Relaxed structures: ScCl2Br

In ScCl2Br, a fraction x of the Sc atoms was replaced by Lu. Every composition used one cell of 8 atoms with 2 of these sites, and the atoms and the lattice relaxed.

ScCl2Br (C2/m), relaxed in r2SCAN+D3(BJ) (VASP):
{"group": "C2/m", "cell": {"a": 6.371, "b": 11.398, "c": 6.319, "beta": 108.0}, "sites": [["Br", "4i", 0.2296, 0, 0.2566], ["Cl", "8j", 0.2498, 0.1811, 0.7656], ["Sc", "4g", 0, 0.1684, 0]]}

ScCl2Br (C2/m), relaxed in rev-vdW-DF2 (VASP):
{"group": "C2/m", "cell": {"a": 6.36, "b": 11.374, "c": 6.307, "beta": 107.9}, "sites": [["Br", "4i", 0.231, 0, 0.2576], ["Cl", "8j", 0.2496, 0.3195, 0.2352], ["Sc", "4g", 0, 0.1684, 0]]}

ScCl2Br (C2/m), relaxed in LDA (GPAW):
{"group": "C2/m", "cell": {"a": 6.217, "b": 11.141, "c": 6.11, "beta": 108.15}, "sites": [["Br", "4i", 0.234, 0, 0.263], ["Cl", "8j", 0.2494, 0.1803, 0.76], ["Sc", "4g", 0, 0.1682, 0]]}

ScCl2Br (C2/m), relaxed in optB88-vdW (SIESTA):
{"group": "C2/m", "cell": {"a": 6.307, "b": 11.266, "c": 6.175, "beta": 107.45}, "sites": [["Br", "4i", 0.2358, 0, 0.2621], ["Cl", "8j", 0.2461, 0.3224, 0.24], ["Sc", "4g", 0, 0.1685, 0]]}

LuScCl4Br2 (C2), relaxed in rev-vdW-DF2 (VASP):
{"group": "C2", "cell": {"a": 6.5, "b": 11.631, "c": 6.35, "beta": 108.36}, "sites": [["Br", "4c", 0.2328, 0.9949, 0.2605], ["Cl", "4c", 0.2416, 0.8219, 0.7634], ["Cl", "4c", 0.2431, 0.6833, 0.2383], ["Lu", "2a", 0, 0.1679, 0], ["Sc", "2a", 0, 0.8319, 0]]}

LuScCl4Br2 (C2), relaxed in LDA (GPAW):
{"group": "C2", "cell": {"a": 6.359, "b": 11.396, "c": 6.149, "beta": 108.7}, "sites": [["Br", "4c", 0.2357, 0.9948, 0.2662], ["Cl", "4c", 0.2398, 0.8221, 0.7583], ["Cl", "4c", 0.2445, 0.6833, 0.2435], ["Lu", "2a", 0, 0.1677, 0], ["Sc", "2a", 0, 0.832, 0]]}

LuScCl4Br2 (C2), relaxed in optB88-vdW (SIESTA):
{"group": "C2", "cell": {"a": 6.439, "b": 11.546, "c": 6.207, "beta": 107.84}, "sites": [["Br", "4c", 0.2374, 0.9946, 0.2664], ["Cl", "4c", 0.2385, 0.681, 0.2443], ["Cl", "4c", 0.245, 0.8247, 0.7582], ["Lu", "2a", 0, 0.1673, 0], ["Sc", "2a", 0, 0.8319, 0]]}

LuCl2Br (C2/m), relaxed in rev-vdW-DF2 (VASP):
{"group": "C2/m", "cell": {"a": 6.637, "b": 11.882, "c": 6.394, "beta": 108.7}, "sites": [["Br", "4i", 0.2337, 0, 0.2638], ["Cl", "8j", 0.2482, 0.1812, 0.7599], ["Lu", "4g", 0, 0.1676, 0]]}

LuCl2Br (C2/m), relaxed in LDA (GPAW):
{"group": "C2/m", "cell": {"a": 6.498, "b": 11.645, "c": 6.19, "beta": 109.13}, "sites": [["Br", "4i", 0.2362, 0, 0.2703], ["Cl", "8j", 0.246, 0.1813, 0.7543], ["Lu", "4g", 0, 0.1674, 0]]}

LuCl2Br (C2/m), relaxed in optB88-vdW (SIESTA):
{"group": "C2/m", "cell": {"a": 6.584, "b": 11.816, "c": 6.242, "beta": 108.23}, "sites": [["Br", "4i", 0.2382, 0, 0.2704], ["Cl", "8j", 0.2476, 0.3215, 0.2459], ["Lu", "4g", 0, 0.1671, 0]]}
